Relaxed surfaces of BaSi2 (P-3m1)

Miller indices refer to the conventional cell with roughly a = 4.0 Å, c = 5.3 Å. A slab's termination, or an adsorbate's site, needn't be the most stable one. Unless it was free, the lattice is the bulk crystal's, which may come from another functional.

A (0001) slab (6 Ba and 12 Si atoms), relaxed in r2SCAN+rVV10:
18
Lattice="4.0469 0 0 0 7.0094 0 0 0 31.8055" pbc="T T F"
Ba 0 6.939 8.118
Si 0 2.373 10.064
Si 2.023 5.83 10.238
Si 2.023 1.199 10.88
Si 0 4.661 10.909
Ba 0 0.008 13.207
Ba 2.023 3.496 13.254
Si 0 2.334 15.567
Si 2.023 5.844 15.569
Si 2.023 1.17 16.239
Si 0 4.67 16.237
Ba 0 0.009 18.552
Ba 2.023 3.496 18.598
Si 0 2.305 20.925
Si 2.023 5.853 20.897
Si 0 4.684 21.568
Si 2.023 1.131 21.741
Ba 2.023 3.575 23.688

A (01-11) slab (5 Ba and 10 Si atoms), relaxed in r2SCAN+rVV10:
15
Lattice="4.0469 0 0 -2.0234 6.3833 0 0 0 28.1246" pbc="T T F"
Si 2.023 2.536 7.812
Ba 2.023 6.098 8.124
Si 0 3.411 8.708
Si 0 4.557 10.801
Ba 2.023 1.86 11.151
Si 2.023 5.676 11.448
Si 0 0.049 13.757
Ba 0 3.848 14.062
Si 2.023 1.265 14.368
Si 2.023 2.021 16.677
Ba 2.023 5.836 16.974
Si 0 3.14 17.324
Si 0 4.286 19.417
Ba 2.023 1.599 20.001
Si 2.023 5.161 20.313

A (10-11) slab (5 Ba and 10 Si atoms), relaxed in r2SCAN+rVV10:
15
Lattice="4.0469 0 0 2.0234 6.3833 0 0 0 28.862" pbc="T T F"
Si 2.023 1.892 8.15
Ba 4.047 4.724 8.437
Si 4.047 1.135 9.153
Si 2.023 5.868 10.864
Ba 2.023 2.579 11.513
Si 4.047 5.664 12.163
Si 4.047 3.836 13.764
Ba 4.047 0.611 14.431
Si 2.023 3.769 15.098
Si 2.023 1.941 16.699
Ba 4.047 5.025 17.349
Si 4.047 1.737 17.998
Si 4.047 0.086 19.709
Ba 2.023 2.881 20.425
Si 4.047 5.713 20.712

A (11-20) slab (8 Ba and 16 Si atoms), relaxed in r2SCAN+rVV10:
24
Lattice="5.3352 0 0 0 7.0094 0 0 0 29.9641" pbc="T T F"
Ba 0 0 7.55
Si 2.682 2.328 7.835
Si 2.653 4.682 7.835
Ba 0 3.505 9.762
Si 2.548 1.195 9.9
Si 2.787 5.815 9.9
Ba 0 0 11.888
Si 2.986 2.329 11.963
Si 2.35 4.681 11.963
Si 2.328 1.166 13.977
Ba 0 3.505 13.956
Si 3.007 5.843 13.977
Ba 0 0 16.008
Si 3.007 2.338 15.987
Si 2.328 4.671 15.987
Si 2.35 1.176 18.001
Si 2.986 5.833 18.001
Ba 0 3.505 18.077
Si 2.787 2.31 20.064
Si 2.548 4.699 20.064
Ba 0 0 20.202
Si 2.653 1.177 22.129
Si 2.682 5.832 22.129
Ba 0 3.505 22.414

A (12-33) slab (10 Ba and 20 Si atoms), relaxed in r2SCAN+rVV10:
30
Lattice="6.6964 0 0 1.2228 10.637 0 0 0 25.4081" pbc="T T F"
Ba 7.523 10.589 7.902
Si 3.016 1.171 7.958
Si 4.23 9.525 8.29
Ba 0.994 3.742 8.861
Si 4.248 4.872 8.954
Si 4.571 2.541 9.12
Si 5.606 8.576 9.947
Ba 2.306 7.378 9.978
Si 5.846 6.186 10.098
Si 5.597 1.638 11.086
Ba 2.378 0.507 11.181
Si 7.192 9.899 11.168
Si 0.547 3.042 12.132
Ba 3.666 4.175 12.197
Si 6.755 5.4 12.2
Si 1.805 6.703 13.208
Ba 4.894 7.928 13.211
Si 1.316 9.061 13.276
Ba 4.959 0.959 14.227
Si 1.368 2.204 14.24
Si 2.963 10.465 14.322
Si 2.714 5.917 15.31
Ba 6.254 4.725 15.43
Si 2.954 3.527 15.461
Si 3.989 9.562 16.288
Si 4.312 7.231 16.454
Ba 7.566 8.361 16.547
Si 4.33 2.578 17.118
Si 4.321 0.295 17.45
Ba 1.037 1.514 17.506

A (21-33) slab (10 Ba and 20 Si atoms), relaxed in r2SCAN+rVV10:
30
Lattice="6.6964 0 0 -1.2228 10.637 0 0 0 26.1163" pbc="T T F"
Ba 4.617 7.492 8.194
Si 1.239 8.66 8.314
Si 1.234 6.363 8.619
Ba 4.502 0.614 9.209
Si 1.153 1.693 9.227
Si -0.179 10.012 9.624
Si -0.403 5.351 10.022
Ba 3.133 4.238 10.322
Si -0.085 3.047 10.706
Si 4.972 9.041 11.153
Ba 1.852 7.93 11.526
Si 5.402 6.746 11.804
Si 4.972 2.126 12.185
Ba 1.833 0.99 12.549
Si 4.189 10.504 12.918
Si 3.672 5.796 13.198
Ba 0.554 4.673 13.567
Si 4.111 3.538 13.931
Si 2.459 9.554 14.312
Ba -0.687 8.371 14.59
Si 2.888 7.259 14.963
Si 2.472 2.616 15.41
Ba 5.95 1.425 15.794
Si 2.79 0.312 16.094
Si 1.343 6.288 16.492
Si 1.234 3.97 16.89
Ba 4.581 5.049 16.907
Si -0.07 9.937 17.497
Si -0.075 7.64 17.803
Ba 3.244 8.809 17.923

A (12-33) slab (20 Ba and 40 Si atoms), relaxed in r2SCAN+rVV10:
60
Lattice="6.6964 0 0 2.4457 21.274 0 0 0 26.4704" pbc="T T F"
Ba 8.716 21.254 7.933
Si 2.95 1.203 8.049
Si 5.412 20.185 8.329
Ba 0.986 3.782 8.902
Si 4.327 4.891 8.876
Ba 2.06 14.274 8.935
Si 4.588 2.543 9.13
Si 5.421 15.487 9.055
Si 5.444 13.207 9.36
Ba 2.217 7.44 9.91
Si 6.839 19.217 9.934
Si 5.469 8.571 9.993
Ba 3.495 18.011 9.975
Si 7.069 16.823 10.103
Si 5.655 6.246 10.268
Si 6.902 12.254 10.929
Ba 3.532 11.087 11.032
Si 5.519 1.641 11.166
Si 7.087 9.865 11.15
Si 8.377 20.545 11.195
Ba 2.364 0.459 11.252
Si 6.929 5.344 12.028
Ba 3.63 4.198 12.133
Si 0.558 2.981 12.151
Si 1.646 13.65 12.24
Si 7.956 16.032 12.238
Ba 4.848 14.804 12.287
Si 1.77 6.765 13.199
Si 3.029 17.336 13.196
Ba 6.099 18.562 13.197
Ba 4.907 7.887 13.273
Si 1.28 9.113 13.274
Si 2.539 19.684 13.272
Si 3.05 10.417 14.233
Ba 6.157 11.645 14.184
Si 2.664 12.799 14.231
Ba 4.93 0.976 14.337
Si 1.305 2.194 14.319
Si 4.077 21.105 14.442
Ba 6.196 4.716 15.218
Si 3.041 3.533 15.305
Si 2.629 5.903 15.275
Si 3.919 16.584 15.32
Ba 7.474 15.362 15.439
Si 4.103 14.195 15.541
Si 5.35 20.202 16.202
Si 3.937 9.626 16.367
Si 4.167 7.231 16.537
Ba 7.511 8.437 16.495
Si 5.537 17.878 16.477
Ba 8.789 19.008 16.561
Si 5.561 13.242 17.11
Si 3.972 2.631 17.34
Si 5.584 10.962 17.415
Ba 2.249 12.174 17.535
Si 4.233 0.283 17.595
Ba 0.878 1.392 17.568
Si 5.593 6.264 18.141
Si 5.61 3.972 18.421
Ba 2.289 5.195 18.537

A (11-22) slab (10 Ba and 20 Si atoms), relaxed in r2SCAN+rVV10:
30
Lattice="6.6964 0 0 0 7.0094 0 0 0 30.715" pbc="T T F"
Ba 5.848 3.595 8.017
Si 2.456 2.392 8.276
Si 2.439 4.693 8.258
Ba 4.389 0.047 9.644
Si 0.829 1.23 9.559
Si 1.087 5.853 9.799
Si 6.183 4.697 11.153
Ba 3.088 3.522 11.378
Si 6.655 2.345 11.538
Si 4.898 1.179 12.729
Ba 1.824 0.006 12.911
Si 5.409 5.853 13.128
Si 3.666 4.677 14.359
Ba 0.586 3.51 14.568
Si 4.198 2.339 14.756
Si 2.439 1.166 15.959
Ba 6.052 7.004 16.147
Si 2.972 5.837 16.356
Si 1.229 4.661 17.587
Ba 4.814 3.499 17.804
Si 1.74 2.326 17.986
Si 6.679 1.159 19.177
Ba 3.55 6.992 19.337
Si 0.455 5.817 19.562
Si 5.551 4.661 20.916
Ba 2.248 3.457 21.071
Si 5.809 2.275 21.156
Si 4.182 1.113 22.439
Si 4.199 5.822 22.457
Ba 0.79 6.919 22.698

A (20-23) slab (20 Ba and 40 Si atoms), relaxed in r2SCAN+rVV10:
60
Lattice="8.0938 0 0 2.0234 14.9801 0 0 0 28.3373" pbc="T T F"
Ba 4.047 13.286 7.874
Si 2.025 1.453 8.328
Si 6.07 1.476 8.378
Ba 4.047 4.085 9.109
Ba 8.093 4.079 9.114
Si 4.07 0.552 9.222
Si 8.072 0.551 9.219
Si 4.045 7.534 9.474
Si 8.096 7.507 9.457
Ba 1.999 10.158 10.329
Ba 6.094 10.154 10.329
Si 6.07 6.633 10.352
Si 2.024 6.651 10.378
Si 1.993 13.439 10.356
Si 6.101 13.437 10.357
Si 4.047 13.076 11.649
Si 2.026 4.71 11.734
Si 6.068 4.718 11.742
Si 8.094 13.064 11.692
Ba 2.023 1.418 11.765
Ba 6.071 1.435 11.826
Si 4.047 10.922 12.766
Si 8.094 10.912 12.797
Ba 4.051 7.616 12.922
Ba 8.089 7.61 12.921
Si 4.046 4.264 12.97
Si 8.094 4.258 12.96
Si 2.033 10.54 14.064
Si 6.06 10.537 14.062
Ba 2.037 13.861 14.169
Ba 6.057 13.86 14.168
Si 4.037 2.202 14.273
Si 8.104 2.204 14.275
Ba 2.019 5.125 15.415
Ba 6.075 5.131 15.417
Si 2.024 8.477 15.367
Si 6.07 8.483 15.377
Si 6.07 1.829 15.54
Si 2.024 1.819 15.571
Ba 8.093 11.306 16.511
Si 4.044 8.031 16.603
Si 8.096 8.023 16.596
Ba 4.048 11.323 16.572
Si 8.093 14.657 16.645
Si 4.047 14.645 16.688
Ba 4.071 2.583 18.008
Ba 8.07 2.587 18.008
Si 4.046 6.09 17.959
Si 8.094 6.108 17.985
Si 1.993 14.284 17.981
Si 6.101 14.282 17.981
Si 2.026 5.208 18.863
Si 6.068 5.234 18.881
Si 2.001 12.189 19.116
Si 6.092 12.19 19.119
Ba 2.023 8.656 19.228
Ba 6.071 8.662 19.223
Si 4.046 11.288 20.01
Si 8.094 11.266 19.959
Ba 4.046 14.435 20.463

A (02-23) slab (20 Ba and 40 Si atoms), relaxed in r2SCAN+rVV10:
60
Lattice="8.0938 0 0 -2.0234 14.9801 0 0 0 28.282" pbc="T T F"
Ba 6.071 14.229 7.945
Si 2.023 11.073 8.337
Si 6.07 11.056 8.333
Si 0.02 12.029 9.122
Si 4.026 12.028 9.123
Ba 0.002 8.473 9.183
Ba 4.044 8.474 9.184
Si -0.003 5.04 9.447
Si 4.048 5.051 9.441
Ba 2.029 2.44 10.317
Ba 6.063 2.431 10.318
Si 2.022 5.984 10.261
Si 6.07 5.959 10.286
Si -0.001 13.651 10.834
Si 4.046 13.654 10.831
Si 2.021 14.958 11.018
Si 6.071 14.921 11.109
Ba 2.023 11.108 11.803
Ba 6.07 11.119 11.762
Si 2.022 7.479 12.096
Si 6.071 7.505 12.071
Si 0.005 8.672 12.578
Si 4.041 8.671 12.578
Ba -0.001 4.909 12.904
Ba 4.048 4.916 12.896
Si 0 1.14 13.212
Si 4.046 1.089 13.213
Si 2.04 2.404 13.591
Si 6.054 2.401 13.593
Ba -0.002 13.639 14.142
Ba 4.049 13.64 14.14
Si 0.016 9.898 14.69
Si 4.031 9.895 14.691
Si 2.024 11.21 15.069
Si 6.07 11.16 15.07
Ba 2.023 7.383 15.386
Ba 6.071 7.39 15.378
Si 2.029 3.628 15.704
Si 6.065 3.627 15.704
Si -0.001 4.794 16.211
Si 4.049 4.82 16.186
Ba 0.001 1.18 16.52
Ba 4.047 1.191 16.479
Si 6.07 12.359 17.173
Si 2.026 12.321 17.264
Si 4.047 13.629 17.448
Si 0.001 13.625 17.451
Si 0.001 6.34 17.996
Si 4.048 6.315 18.021
Ba 0.007 9.868 17.965
Ba 4.041 9.86 17.965
Si 2.022 7.249 18.841
Si 6.073 7.26 18.835
Ba 2.027 3.825 19.098
Ba 6.069 3.826 19.099
Si 2.044 0.271 19.159
Si 6.05 0.27 19.161
Si 0.001 1.243 19.949
Si 4.047 1.227 19.945
Ba 6.069 13.05 20.337

A (12-32) slab (20 Ba and 40 Si atoms), relaxed in r2SCAN+rVV10:
60
Lattice="9.694 0 0 -2.4936 13.1585 0 0 0 27.6643" pbc="T T F"
Ba 9.461 0.267 7.874
Si 1.839 5.14 8.354
Si 0.398 11.914 8.471
Si 0.2 3.501 8.689
Ba 1.685 8.625 8.844
Si -1.309 10.391 8.837
Ba 3.268 2.075 9.029
Si 6.408 0.508 9.465
Si 5.033 7.145 9.545
Si 2.331 11.881 9.83
Si 3.567 5.345 9.916
Ba 6.73 3.969 9.991
Ba 5.329 10.441 10.147
Si -1.225 8.99 10.739
Si 0.107 2.367 10.768
Si 8.25 0.542 10.98
Si 6.92 7.167 10.977
Ba 0.334 5.731 11.361
Ba -0.871 12.326 11.547
Si 3.447 4.276 12.015
Si 2.115 10.915 12.023
Si 0.728 8.923 12.135
Si 2.052 2.32 12.179
Ba 5.071 0.998 12.564
Ba 3.735 7.579 12.634
Si 5.59 12.731 13.139
Si 6.802 6.221 13.198
Si 4.192 10.761 13.239
Si 5.511 4.182 13.255
Ba 8.474 2.829 13.821
Ba 7.174 9.441 13.843
Si 1.762 1.509 14.426
Si 0.443 8.089 14.409
Si -0.848 6.049 14.466
Si -2.131 12.698 14.525
Ba 2.218 4.691 15.03
Ba 0.883 11.272 15.101
Si 5.225 3.347 15.529
Si 3.901 9.95 15.485
Si 3.839 1.355 15.641
Si 2.506 7.994 15.649
Ba 4.331 13.103 16.118
Ba 5.62 6.539 16.303
Si -0.967 5.103 16.687
Si 7.397 11.728 16.684
Si 7.179 3.28 16.925
Si 5.846 9.904 16.896
Ba 0.624 1.829 17.518
Si 2.386 6.925 17.748
Ba -0.777 8.301 17.673
Si 3.623 0.389 17.834
Si 0.921 5.125 18.119
Si -0.455 11.762 18.199
Ba 2.685 10.195 18.635
Si 7.262 1.879 18.828
Ba 4.268 3.645 18.82
Si 5.754 8.77 18.975
Si 5.555 0.356 19.194
Si 4.115 7.13 19.31
Ba 6.186 12.003 19.79

A (21-32) slab (20 Ba and 40 Si atoms), relaxed in r2SCAN+rVV10:
60
Lattice="9.694 0 0 2.4936 13.1585 0 0 0 27.6643" pbc="T T F"
Ba 0.182 0.269 7.878
Si 7.826 5.164 8.342
Si 9.267 11.92 8.452
Si 9.44 3.501 8.684
Ba 7.894 8.655 8.786
Ba 6.339 2.094 8.937
Si 10.955 10.378 8.852
Si 3.159 0.395 9.376
Si 4.598 7.122 9.51
Si 7.441 12.052 9.934
Ba 2.887 3.998 9.993
Si 6.164 5.439 9.977
Ba 4.311 10.458 10.151
Si 9.359 2.149 10.624
Si 10.711 8.741 10.56
Si 1.623 0.845 11.169
Si 2.922 7.387 11.152
Ba 9.286 5.705 11.365
Ba 10.512 12.314 11.554
Si 7.27 10.469 11.696
Si 5.886 3.903 11.75
Si 7.907 2.731 12.426
Si 9.282 9.338 12.418
Ba 4.613 0.994 12.578
Ba 5.933 7.569 12.646
Si 2.539 5.773 12.885
Si 3.801 12.34 12.895
Si 5.852 11.186 13.505
Si 4.555 4.661 13.609
Ba 1.212 2.865 13.822
Ba 2.529 9.405 13.842
Si 8.88 7.609 14.055
Si 7.582 1.084 14.16
Si 10.896 6.497 14.779
Si 12.127 13.088 14.769
Ba 7.502 4.701 15.018
Ba 8.822 11.276 15.086
Si 4.152 2.932 15.246
Si 5.527 9.539 15.238
Si 7.549 8.367 15.914
Si 6.165 1.801 15.969
Ba 5.416 13.114 16.11
Ba 4.148 6.565 16.3
Si 10.513 4.883 16.512
Si 11.812 11.425 16.495
Si 4.075 10.121 17.04
Si 2.723 3.529 17.105
Ba 9.123 1.812 17.513
Si 5.994 0.218 17.731
Si 7.27 6.831 17.687
Ba 10.548 8.272 17.671
Si 8.837 5.148 18.155
Si 10.275 11.875 18.289
Ba 7.095 10.176 18.727
Si 2.48 1.892 18.813
Ba 5.54 3.615 18.879
Si 3.994 8.769 18.98
Si 4.168 0.35 19.212
Si 5.608 7.106 19.323
Ba 3.558 12.001 19.786
